Relaxed structures from a DFT study of an O vacancy near the interface of amorphous HfO2 on amorphous InGa3Zn2O8

They can include metastable forms and reference structures, such as a clean host or a free molecule. Learned potentials proposed many of the starting structures, and made any amorphous part.

A reaction's end (Ga30H2Hf40In10O159Zn20), relaxed in r2SCAN:
261
Lattice="11 0 0 0 11 0 0 0 25.96" pbc="T T T"
O 6.232 8.427 0.016
Ga 0.851 4.83 0.186
O 0.639 1.334 0.396
Ga 1.788 9.356 0.55
O 4.499 5.734 0.743
O 4.263 10.989 0.661
O 10.258 5.819 0.934
O 0.459 8.095 0.852
O 3.416 8.452 0.916
Zn 4.776 1.879 0.997
In 9.753 2.442 1.106
O 7.704 9.968 1.293
Zn 7.295 0.852 1.699
O 1.817 5.518 1.659
O 7.161 5.85 1.697
Zn 7.065 7.97 1.77
In 9.792 9.794 1.808
O 1.053 10.37 1.938
Ga 1.414 1.293 2.141
O 6.225 2.611 2.134
Zn 5.708 4.564 2.099
Ga 4.488 9.77 2.091
O 3.164 2.034 2.184
Ga 0.496 6.773 2.264
O 8.999 7.771 2.324
O 0.597 3.046 2.374
O 9.347 0.847 2.454
O 8.887 3.724 2.547
Ga 8.874 5.612 2.525
In 3.455 6.763 2.474
Zn 2.63 3.847 2.707
O 5.22 8.077 2.853
O 5.764 0.05 2.961
O 1.699 7.847 3.156
O 4.233 4.908 3.384
O 3.341 10.163 3.486
Zn 7.557 2.846 3.63
O 10.571 5.804 3.55
Zn 4.063 1.01 3.71
Ga 1.497 9.652 3.724
Ga 0.158 4.078 3.881
O 1.159 0.75 4.046
O 10.304 9.624 3.961
O 8.15 6.059 4.271
In 10.07 0.786 4.489
In 9.05 7.947 4.487
Ga 6.729 10.649 4.455
O 1.889 4.31 4.552
Ga 5.437 7.887 4.712
O 7.092 8.888 4.684
O 7.993 0.999 4.882
O 3.461 6.918 4.878
O 10.23 2.964 5.008
O 6.562 3.58 5.057
Ga 3.457 5.069 5.176
O 3.659 1.965 5.267
Ga 7.195 5.196 5.532
O 1.626 9.341 5.594
O 5.872 6.438 5.716
O 5.845 0.251 5.951
In 1.898 1.15 5.997
Ga 2.761 8.042 6.142
Zn 5.035 2.914 6.16
O 4.577 8.7 6.345
O 10.796 0.291 6.512
O 9.73 7.884 6.451
Ga 7.441 1.14 6.722
Zn 0.022 9.282 6.702
Ga 10.466 3.385 6.782
O 4.058 4.543 6.855
Ga 4.729 10.391 7.11
O 1.071 2.608 7.248
O 7.928 5.215 7.245
O 10.538 5.125 7.3
O 3.021 0.008 7.425
Zn 5.645 7.227 7.419
O 9.084 2.306 7.503
O 6.316 2.361 7.526
Ga 9.125 6.616 7.641
O 2.046 7.444 7.723
O 8.283 10.747 7.686
Ga 9.897 0.594 8.148
O 7.378 7.641 8.247
Zn 0.921 5.9 8.284
In 7.724 3.627 8.622
O 0.386 9.814 8.643
O 5.775 10.444 8.605
Ga 4.215 4.701 8.801
Ga 7.434 9.44 8.813
Zn 1.978 2.615 8.85
O 4.562 6.667 8.914
Ga 2.169 10.328 8.952
Zn 5.467 1.511 9.135
O 3.89 2.872 9.139
O 10.22 6.89 9.217
Ga 2.85 7.399 9.481
O 6.018 4.634 9.647
O 2.383 5.456 9.575
O 3.489 9.189 9.566
O 9.843 1.026 9.944
O 1.973 0.782 9.977
O 7.161 2.062 9.993
O 8.928 9.329 10.009
Ga 10.732 8.736 10.055
In 6.355 6.674 10.215
O 8.723 4.23 10.421
O 6.415 8.878 10.498
O 1.296 3.086 10.595
O 1.388 7.867 10.636
Ga 9.59 5.822 10.682
Ga 4.842 9.917 10.693
O 4.891 0.744 10.825
Ga 8.297 1.046 10.973
Zn 0.416 1.374 10.997
In 3.337 2.019 11.215
O 8.207 6.902 11.21
Zn 6.943 3.567 11.346
Ga 1.765 4.71 11.337
Ga 8.002 8.822 11.611
O 3.513 4.077 11.703
O 0.058 5.433 11.697
O 5.088 6.724 11.893
O 10.911 9.42 11.875
O 8.007 10.691 12.182
O 4.49 9.469 12.429
O 7.887 2.095 12.532
Ga 4.651 5.135 12.594
Ga 1.048 8.038 12.558
O 10.707 1.406 12.806
O 2.662 0.949 12.89
In 9.531 3.305 13.011
O 6.168 4.154 12.966
O 2.122 6.392 12.966
Zn 10.013 10.555 13.076
H 8.012 6.126 13.193
Zn 5.654 8.133 13.18
O 1.295 3.694 13.308
O 7.533 8.446 13.344
O 10.589 7.316 13.579
Zn 3.311 10.239 13.633
Hf 0.366 5.451 13.879
H 8.001 5.767 13.855
Hf 7.304 0.721 14.103
Hf 1.406 1.884 14.092
O 2.023 8.667 14.146
Zn 8.887 7.599 14.432
O 4.33 5.264 14.465
O 5.611 1.986 14.713
O 8.912 10.635 14.707
Hf 3.17 6.949 14.768
Hf 5.79 3.982 15.031
O 4.923 7.95 14.978
O 0.622 0.021 15.127
O 8.357 2.075 15.273
O 6.072 10.577 15.302
O 1.725 5.586 15.431
O 2.826 2.305 15.535
O 10.997 2.465 15.557
O 10.17 5.581 15.585
O 3.283 10.508 15.57
O 7.42 4.885 15.683
Hf 9.921 0.785 16.036
Hf 4.543 0.939 16.133
Hf 9.241 3.85 16.089
O 7.969 7.81 16.12
Hf 1.478 9.485 16.175
Hf 6.175 8.809 16.428
O 2.656 7.665 16.642
O 10.953 7.976 16.672
O 5.395 3.93 17.037
Hf 0.72 6.131 17.11
Hf 1.834 2.977 17.196
O 0.035 4.042 17.287
O 10.259 10.311 17.419
O 5.494 7.14 17.55
O 5.938 1.181 17.598
Hf 9.148 8.428 17.726
O 9.506 1.813 17.818
Hf 6.847 5.578 17.794
O 7.551 9.693 17.843
O 3.502 1.872 17.916
O 8.477 4.225 17.864
O 4.98 9.669 17.945
O 2.196 10.006 17.921
O 2.257 4.8 18.059
Hf 3.671 8.075 18.443
O 1.039 1.646 18.47
O 8.258 6.805 18.674
Hf 5.283 2.813 18.8
O 10.776 5.739 18.983
O 1.658 7.488 19.026
Hf 10.098 3.606 19.057
Hf 10.114 0.371 19.174
Hf 6.436 10.918 19.192
Hf 2.707 0.439 19.321
O 6.129 4.723 19.445
O 10.139 8.427 19.537
O 3.85 6.444 19.688
O 6.938 2.072 19.782
O 4.654 0.906 19.979
Hf 1.798 5.599 19.954
O 3.275 9.408 20.113
O 8.4 10.778 20.074
O 0.782 10.765 20.186
O 0.798 3.819 20.341
O 9.928 1.996 20.435
O 8.913 4.509 20.405
O 4.216 3.426 20.451
Hf 9.467 6.509 20.487
Hf 0.966 8.752 20.54
O 6.153 9.745 20.904
O 2.394 1.551 21.111
Hf 4.739 5.324 21.203
Hf 7.532 3.272 21.284
O 0.404 6.772 21.307
O 8.043 7.687 21.321
Hf 0.588 2.182 21.549
O 2.667 5.583 21.772
Hf 8.106 9.636 21.787
Hf 4.391 9.043 21.877
O 10.278 9.433 21.938
Hf 4.214 2 22.015
O 6.627 4.923 22.013
O 5.284 7.18 22.025
O 2.287 8.431 22.159
O 6.218 2.133 22.509
O 4.263 10.958 22.533
O 9.131 5.786 22.578
O 8.697 2.784 22.877
O 4.239 3.962 22.918
Hf 7.221 6.71 22.989
O 0.507 3.424 23.107
Hf 1.63 6.761 23.101
O 0.443 0.899 23.241
O 7.114 8.756 23.442
O 8.674 10.746 23.474
Hf 9.698 4.306 23.801
Hf 10.664 10.122 23.751
O 3.174 1.7 24.012
O 0.344 8.191 23.995
O 4.246 8.91 24.024
Hf 7.104 2.215 24.413
O 3.084 6.343 24.429
O 0.287 5.767 24.503
O 5.773 5.967 24.476
Hf 3.928 10.846 24.568
O 6.08 0.32 24.709
Hf 1.284 2.153 24.682
Hf 4.139 4.478 24.805
O 8.362 6.793 24.817
O 8.033 3.989 24.966
O 1.911 10.3 24.953
Hf 7.491 9.938 25.13
O 5.433 3.006 25.409
Hf 10.168 7.337 25.399
Hf 4.607 7.45 25.381
O 10.664 3.474 25.502
O 2.323 3.805 25.478
O 9.604 9.43 25.493
Zn 7.216 5.5 25.8
O 8.223 1.337 25.88

A reaction's end (Ga30H2Hf40In10O159Zn20), relaxed in r2SCAN:
261
Lattice="11 0 0 0 11 0 0 0 25.96" pbc="T T T"
O 6.253 8.391 0.004
Ga 0.872 4.819 0.178
O 0.646 1.328 0.405
Ga 1.802 9.363 0.561
O 4.508 5.724 0.745
O 4.293 10.986 0.668
O 10.279 5.825 0.933
O 0.461 8.111 0.854
O 3.431 8.448 0.912
Zn 4.788 1.881 1
In 9.759 2.442 1.11
O 7.714 9.955 1.282
Zn 7.303 0.842 1.694
O 1.829 5.517 1.657
O 7.181 5.852 1.696
Zn 7.078 7.97 1.767
In 9.8 9.796 1.809
O 1.066 10.378 1.959
Ga 1.421 1.3 2.147
O 6.233 2.628 2.141
Zn 5.705 4.574 2.074
Ga 4.505 9.775 2.095
O 3.173 2.034 2.189
Ga 0.508 6.778 2.258
O 9.009 7.775 2.344
O 0.601 3.048 2.386
O 9.344 0.851 2.469
Ga 8.888 5.625 2.538
In 3.465 6.769 2.466
O 8.912 3.733 2.567
Zn 2.633 3.849 2.705
O 5.234 8.085 2.849
O 5.783 0.065 2.975
O 1.71 7.858 3.152
O 4.236 4.912 3.383
O 3.36 10.165 3.495
Zn 7.551 2.879 3.628
O 10.589 5.813 3.553
Zn 4.061 1.014 3.718
Ga 1.512 9.667 3.737
Ga 0.154 4.084 3.886
O 10.304 9.648 3.977
O 1.176 0.782 4.072
O 8.175 6.064 4.298
In 10.084 0.804 4.503
In 9.047 7.971 4.496
Ga 6.742 10.681 4.479
O 1.89 4.287 4.567
Ga 5.433 7.915 4.708
O 7.09 8.914 4.704
O 8.018 1.008 4.935
O 3.467 6.921 4.874
O 10.24 2.989 5.047
O 6.603 3.583 5.102
Ga 3.456 5.072 5.166
O 3.68 2.005 5.262
Ga 7.201 5.218 5.558
O 1.612 9.346 5.596
O 5.883 6.47 5.714
O 5.856 0.289 5.974
In 1.885 1.318 6.019
Ga 2.741 8.043 6.121
Zn 5.058 2.932 6.17
O 4.549 8.741 6.33
O 9.729 7.937 6.461
O 10.808 0.37 6.553
Zn 0.007 9.358 6.685
Ga 7.462 1.158 6.767
Ga 10.417 3.44 6.818
O 4.064 4.558 6.841
Ga 4.697 10.435 7.099
O 1.031 2.7 7.337
O 7.916 5.241 7.285
O 10.506 5.184 7.34
O 2.997 0.103 7.415
Zn 5.651 7.292 7.397
O 6.311 2.37 7.574
O 9.076 2.352 7.592
Ga 9.107 6.664 7.636
O 1.995 7.45 7.688
O 8.317 10.807 7.783
Ga 9.946 0.654 8.237
O 7.391 7.704 8.225
Zn 0.904 5.91 8.328
O 5.765 10.457 8.582
In 7.669 3.66 8.688
O 0.338 9.905 8.667
Ga 4.167 4.714 8.775
Ga 7.422 9.481 8.835
O 4.525 6.72 8.853
Ga 2.142 10.443 8.925
Zn 1.712 2.724 9.055
O 3.727 2.91 9.132
Zn 5.481 1.568 9.155
O 10.173 6.977 9.244
Ga 2.834 7.456 9.405
O 3.435 9.253 9.49
O 5.965 4.672 9.579
O 2.369 5.531 9.621
O 1.871 0.83 10.068
O 9.943 1.075 10.077
O 7.172 2.103 10.108
Ga 10.683 8.781 10.053
O 8.888 9.437 10.134
In 6.284 6.696 10.158
O 8.82 4.242 10.449
O 6.361 8.888 10.46
O 1.355 7.927 10.556
Ga 4.814 9.944 10.615
O 4.83 0.754 10.737
Ga 9.483 5.955 10.697
O 1.106 3.307 10.759
Ga 8.33 0.986 11.006
In 3.33 2.059 11.155
O 8.087 6.973 11.166
Zn 0.439 0.443 11.342
Ga 1.853 4.911 11.495
Zn 7.236 3.498 11.586
O 3.542 4.066 11.709
Ga 7.867 8.892 11.665
O 10.857 5.413 11.768
O 5.074 6.718 11.861
O 0.023 9.612 11.857
In 10.323 3.195 11.993
O 7.599 10.78 12.19
O 4.359 9.426 12.31
Ga 1.272 8.124 12.442
O 8.453 2.171 12.492
Ga 4.772 5.087 12.514
O 2.124 6.41 12.757
O 0.163 1.493 12.913
O 2.971 1.133 12.978
O 6.236 4.123 13.02
Zn 5.568 8.181 13.129
O 1.274 3.983 13.347
O 7.476 8.388 13.375
H 8.94 5.806 13.456
O 10.75 7.659 13.513
Zn 3.422 10.336 13.63
Zn 10.201 9.521 13.768
H 9.926 3.988 13.927
Hf 0.05 5.687 13.883
Hf 1.717 2.211 14.045
O 2.23 8.667 14.037
Hf 7.463 0.771 14.071
O 4.269 5.248 14.345
Zn 8.267 6.915 14.377
O 5.836 2.006 14.726
Hf 3.174 6.925 14.671
O 8.879 10.587 14.739
O 4.946 7.915 14.947
O 0.395 10.458 15.041
Hf 5.615 3.959 15.084
O 6.112 10.587 15.25
O 8.64 2.092 15.26
O 1.584 5.776 15.288
O 3.267 2.64 15.499
O 3.246 10.667 15.537
O 7.295 4.96 15.619
O 10.058 5.777 15.716
O 0.714 1.925 15.77
Hf 10.059 0.727 16.009
Hf 9.106 3.98 15.967
Hf 4.665 0.959 16.107
O 7.919 7.749 16.104
Hf 1.62 9.386 16.157
Hf 6.178 8.816 16.392
O 2.771 7.636 16.597
O 0.034 8.002 16.736
O 0.008 3.943 17.046
O 5.426 3.921 17.093
Hf 0.701 6.103 17.076
Hf 1.93 2.907 17.179
O 10.098 10.297 17.462
O 6.015 1.165 17.604
O 5.496 7.134 17.563
Hf 9.16 8.382 17.673
O 9.628 1.768 17.812
O 8.444 4.17 17.789
Hf 6.822 5.577 17.827
O 3.549 1.765 17.872
O 7.511 9.595 17.861
O 4.954 9.672 17.89
O 2.158 10.019 17.919
O 2.212 4.775 17.989
Hf 3.708 8.026 18.44
O 1.122 1.733 18.619
O 8.266 6.756 18.666
Hf 5.318 2.768 18.832
Hf 10.145 3.549 18.94
O 10.779 5.658 18.908
O 1.687 7.446 18.996
Hf 10.1 0.34 19.198
Hf 6.439 10.856 19.179
Hf 2.715 0.419 19.325
O 6.13 4.698 19.473
O 10.145 8.356 19.508
O 3.864 6.373 19.66
O 6.961 2.041 19.801
Hf 1.814 5.561 19.924
O 4.675 0.881 19.98
O 3.304 9.365 20.092
O 8.384 10.737 20.07
O 0.785 10.72 20.178
O 0.79 3.821 20.339
O 8.932 4.451 20.309
O 9.91 1.992 20.43
O 4.193 3.387 20.432
Hf 9.476 6.444 20.442
Hf 0.966 8.707 20.494
O 6.151 9.683 20.887
O 2.408 1.497 21.15
Hf 4.758 5.275 21.195
Hf 7.611 3.231 21.278
O 0.419 6.725 21.263
O 8.061 7.629 21.308
Hf 0.601 2.178 21.515
O 2.679 5.552 21.751
Hf 8.104 9.58 21.773
Hf 4.394 9.005 21.871
O 10.268 9.395 21.913
Hf 4.237 1.963 22.01
O 6.655 4.871 22.006
O 5.291 7.134 22.011
O 2.291 8.397 22.13
O 6.243 2.109 22.507
O 9.147 5.708 22.526
O 4.288 10.922 22.533
O 8.729 2.741 22.901
O 4.257 3.932 22.906
Hf 7.238 6.654 22.963
O 0.524 3.394 23.104
Hf 1.644 6.73 23.072
O 0.441 0.877 23.232
O 7.118 8.708 23.43
O 8.668 10.709 23.454
Hf 10.657 10.101 23.716
Hf 9.719 4.284 23.805
O 3.196 1.676 24.015
O 0.366 8.177 23.977
O 4.248 8.883 24.021
Hf 7.12 2.198 24.407
O 3.099 6.318 24.411
O 0.307 5.752 24.493
O 5.788 5.941 24.475
Hf 3.95 10.826 24.567
O 6.101 0.296 24.708
Hf 1.297 2.118 24.673
Hf 4.15 4.452 24.787
O 8.407 6.744 24.774
O 8.044 3.975 24.964
O 1.937 10.307 24.968
Hf 7.499 9.901 25.111
O 5.445 2.99 25.408
Hf 10.194 7.328 25.384
Hf 4.618 7.426 25.37
O 10.684 3.464 25.509
O 2.338 3.783 25.473
O 9.608 9.409 25.475
Zn 7.242 5.493 25.796
O 8.236 1.337 25.892

A reaction's end (Ga30H2Hf40In10O159Zn20), relaxed in r2SCAN:
261
Lattice="11 0 0 0 11 0 0 0 25.96" pbc="T T T"
O 6.265 8.389 0.01
Ga 0.87 4.831 0.181
O 0.638 1.329 0.389
Ga 1.807 9.358 0.55
O 4.512 5.73 0.739
O 4.284 10.983 0.664
O 0.491 8.087 0.84
O 10.275 5.826 0.94
O 3.437 8.449 0.91
Zn 4.777 1.882 0.983
In 9.751 2.434 1.098
O 7.701 9.958 1.305
Zn 7.291 0.847 1.702
O 1.831 5.51 1.665
O 7.18 5.853 1.699
Zn 7.077 7.965 1.775
In 9.794 9.802 1.811
O 1.057 10.37 1.943
Ga 1.416 1.294 2.133
O 6.222 2.618 2.137
Zn 5.706 4.57 2.069
Ga 4.502 9.768 2.091
O 3.168 2.029 2.18
Ga 0.509 6.773 2.261
O 9.021 7.775 2.329
O 0.599 3.037 2.384
O 9.343 0.85 2.467
Ga 8.894 5.61 2.522
In 3.468 6.762 2.462
O 8.902 3.721 2.551
Zn 2.635 3.843 2.699
O 5.231 8.075 2.855
O 5.778 0.055 2.979
O 1.712 7.849 3.157
O 4.243 4.904 3.379
O 3.354 10.16 3.486
Zn 7.551 2.869 3.618
O 10.589 5.802 3.554
Zn 4.067 1.01 3.701
Ga 1.51 9.658 3.727
Ga 0.166 4.075 3.885
O 10.313 9.637 3.974
O 1.177 0.761 4.061
O 8.172 6.051 4.28
In 10.088 0.797 4.496
In 9.06 7.95 4.48
Ga 6.751 10.654 4.468
O 1.901 4.279 4.564
Ga 5.447 7.887 4.71
O 7.102 8.887 4.69
O 8.026 0.977 4.935
O 3.471 6.906 4.881
O 10.237 2.973 5.029
O 6.603 3.559 5.094
Ga 3.469 5.055 5.166
O 3.692 1.966 5.267
Ga 7.211 5.194 5.542
O 1.626 9.337 5.593
O 5.892 6.441 5.715
O 5.878 0.244 5.978
In 1.909 1.233 6.008
Ga 2.76 8.038 6.125
Zn 5.066 2.901 6.171
O 4.576 8.704 6.341
O 9.739 7.909 6.444
O 10.813 0.334 6.548
Zn 0.011 9.33 6.674
Ga 7.467 1.113 6.766
Ga 10.45 3.405 6.8
O 4.081 4.532 6.841
Ga 4.741 10.391 7.115
O 1.066 2.654 7.292
O 7.936 5.207 7.264
O 10.535 5.154 7.298
O 3.032 0.029 7.408
Zn 5.661 7.243 7.409
O 6.322 2.329 7.568
O 9.102 2.32 7.575
Ga 9.119 6.63 7.612
O 2.03 7.461 7.711
O 8.325 10.77 7.794
Ga 9.948 0.634 8.22
O 7.404 7.665 8.231
Zn 0.928 5.903 8.271
O 5.781 10.426 8.615
In 7.691 3.618 8.659
O 0.377 9.86 8.661
Ga 4.208 4.674 8.777
O 4.553 6.672 8.879
Ga 7.443 9.438 8.858
Ga 2.193 10.346 8.91
Zn 1.795 2.643 8.988
O 3.783 2.862 9.129
Zn 5.474 1.537 9.176
O 10.202 6.94 9.193
Ga 2.856 7.408 9.445
O 6.014 4.633 9.584
O 2.384 5.482 9.572
O 3.472 9.192 9.567
O 1.954 0.772 10.004
Ga 10.714 8.72 10.016
O 9.933 1.04 10.063
O 7.184 2.059 10.081
O 8.936 9.364 10.135
In 6.331 6.659 10.178
O 8.867 4.191 10.403
O 6.419 8.853 10.489
O 1.343 7.877 10.594
O 1.138 3.161 10.701
Ga 9.566 5.901 10.66
Ga 4.859 9.905 10.685
O 4.85 0.728 10.796
Ga 8.311 0.938 11.004
Zn 0.505 0.466 11.201
In 3.322 2.021 11.2
O 8.155 6.879 11.178
Ga 1.867 4.827 11.382
Zn 7.221 3.489 11.538
O 3.579 4.059 11.626
O 0.025 5.375 11.61
Ga 7.945 8.815 11.69
In 10.284 3.157 11.907
O 5.092 6.712 11.861
O 0.063 9.618 11.859
O 7.694 10.703 12.216
O 4.49 9.406 12.4
O 8.378 2.129 12.484
Ga 4.753 5.086 12.509
Ga 1.11 8.024 12.501
O 2.108 6.34 12.815
O 0.003 1.35 12.88
O 2.811 1.015 12.962
O 6.228 4.113 12.981
O 1.337 3.778 13.181
Zn 5.667 8.09 13.197
H 9.482 4.431 13.263
O 10.575 7.37 13.396
O 7.576 8.261 13.382
Zn 10.317 10.395 13.458
Zn 3.409 10.246 13.639
Hf 0.219 5.435 13.836
Hf 7.428 0.825 14.072
Hf 1.604 2.066 14.113
O 2.099 8.627 14.056
O 4.274 5.259 14.34
Zn 8.913 7.455 14.518
O 5.773 2.022 14.716
Hf 3.145 6.921 14.689
H 10.701 3.78 14.756
O 8.868 10.666 14.752
O 4.886 7.95 14.97
Hf 5.665 4.003 15.055
O 0.402 10.605 15.053
O 8.578 2.163 15.266
O 1.617 5.662 15.333
O 6.101 10.611 15.258
O 3.137 2.582 15.472
O 9.973 5.919 15.506
O 3.231 10.638 15.527
O 7.28 5.022 15.591
O 0.651 1.915 15.908
Hf 9.121 4.093 15.854
Hf 9.971 0.802 16.103
Hf 4.617 0.975 16.103
O 7.935 7.862 16.155
Hf 1.548 9.428 16.157
Hf 6.157 8.851 16.408
O 2.675 7.638 16.604
O 10.967 8.046 16.72
O 5.392 3.935 17.052
O 10.986 4.066 17.064
Hf 0.69 6.165 17.073
Hf 1.889 2.969 17.194
O 5.473 7.166 17.548
O 10.089 10.353 17.516
O 5.966 1.193 17.604
O 8.469 4.258 17.725
Hf 9.12 8.462 17.745
Hf 6.83 5.614 17.793
O 3.509 1.814 17.871
O 9.559 1.812 17.875
O 4.917 9.703 17.892
O 7.471 9.668 17.902
O 2.116 10.08 17.906
O 2.195 4.843 18.015
Hf 3.677 8.065 18.431
O 1.082 1.827 18.669
O 8.228 6.817 18.685
Hf 5.29 2.818 18.809
Hf 10.098 3.62 18.914
O 10.753 5.744 18.901
O 1.656 7.504 18.997
Hf 6.407 10.915 19.208
Hf 10.066 0.398 19.263
Hf 2.676 0.473 19.327
O 6.086 4.748 19.422
O 10.127 8.412 19.55
O 3.845 6.446 19.676
O 6.93 2.079 19.791
Hf 1.787 5.62 19.931
O 4.638 0.918 19.985
O 3.265 9.407 20.091
O 8.354 10.789 20.115
O 0.767 10.773 20.195
O 8.873 4.504 20.27
O 4.18 3.424 20.424
O 0.733 3.907 20.355
Hf 9.46 6.48 20.447
O 9.859 2.064 20.467
Hf 0.957 8.755 20.515
O 6.133 9.717 20.911
O 2.384 1.56 21.158
Hf 4.75 5.306 21.176
Hf 7.627 3.237 21.279
O 0.406 6.773 21.274
O 8.052 7.665 21.321
Hf 0.579 2.257 21.515
O 2.67 5.583 21.752
Hf 8.089 9.61 21.803
Hf 4.372 9.026 21.865
O 10.255 9.448 21.931
Hf 4.224 1.991 22.001
O 6.648 4.884 21.979
O 5.291 7.159 22.018
O 2.28 8.427 22.145
O 6.239 2.122 22.5
O 9.138 5.707 22.497
O 4.254 10.944 22.525
O 8.717 2.775 22.927
O 4.251 3.954 22.896
Hf 7.232 6.663 22.953
O 0.5 3.441 23.119
Hf 1.634 6.752 23.078
O 0.427 0.914 23.227
O 7.149 8.709 23.468
O 8.657 10.744 23.482
Hf 10.652 10.136 23.734
Hf 9.687 4.332 23.84
O 3.184 1.699 24.019
O 0.338 8.196 23.973
O 4.258 8.903 24.017
Hf 7.115 2.197 24.402
O 3.096 6.338 24.412
O 0.306 5.774 24.504
O 5.787 5.949 24.467
Hf 3.935 10.845 24.558
O 6.079 0.305 24.7
Hf 1.282 2.148 24.664
Hf 4.144 4.464 24.78
O 8.435 6.667 24.752
O 8.033 3.955 25.009
O 1.925 10.302 24.955
Hf 7.49 9.931 25.137
O 5.434 2.997 25.401
Hf 10.187 7.344 25.39
Hf 4.623 7.439 25.361
O 10.678 3.479 25.518
O 2.333 3.802 25.471
O 9.599 9.414 25.496
Zn 7.217 5.49 25.799
O 8.221 1.308 25.889
